Relaxed crystal structures

CdGaBO4 (I-4), relaxed in r2SCAN:
{"group": "I-4", "cell": {"a": 4.589, "c": 7.625}, "sites": [["Cd", "2a", 0, 0, 0], ["B", "2b", 0, 0, 0.5], ["Ga", "2c", 0, 0.5, 0.25], ["O", "8g", 0.1581, 0.2122, 0.3876]]}

LiGaSiO4 (I-4), relaxed in r2SCAN:
{"group": "I-4", "cell": {"a": 4.659, "c": 7.615}, "sites": [["Li", "2a", 0, 0, 0], ["Ga", "2b", 0, 0, 0.5], ["Si", "2c", 0, 0.5, 0.25], ["O", "8g", 0.1834, 0.2821, 0.373]]}

AgSiBO4 (I-4), relaxed in r2SCAN:
{"group": "I-4", "cell": {"a": 4.753, "c": 6.932}, "sites": [["Ag", "2a", 0, 0, 0], ["Si", "2b", 0, 0, 0.5], ["B", "2c", 0, 0.5, 0.25], ["O", "8g", 0.1013, 0.2645, 0.3695]]}

MgGaBO4 (I-4), relaxed in r2SCAN:
{"group": "I-4", "cell": {"a": 4.619, "c": 6.933}, "sites": [["Mg", "2a", 0, 0, 0], ["Ga", "2b", 0, 0, 0.5], ["B", "2c", 0, 0.5, 0.25], ["O", "8g", 0.176, 0.2991, 0.3672]]}

CdBeSiO4 (I-4), relaxed in r2SCAN:
{"group": "I-4", "cell": {"a": 4.686, "c": 7.355}, "sites": [["Cd", "2a", 0, 0, 0], ["Be", "2b", 0, 0, 0.5], ["Si", "2c", 0, 0.5, 0.25], ["O", "8g", 0.1439, 0.2534, 0.375]]}
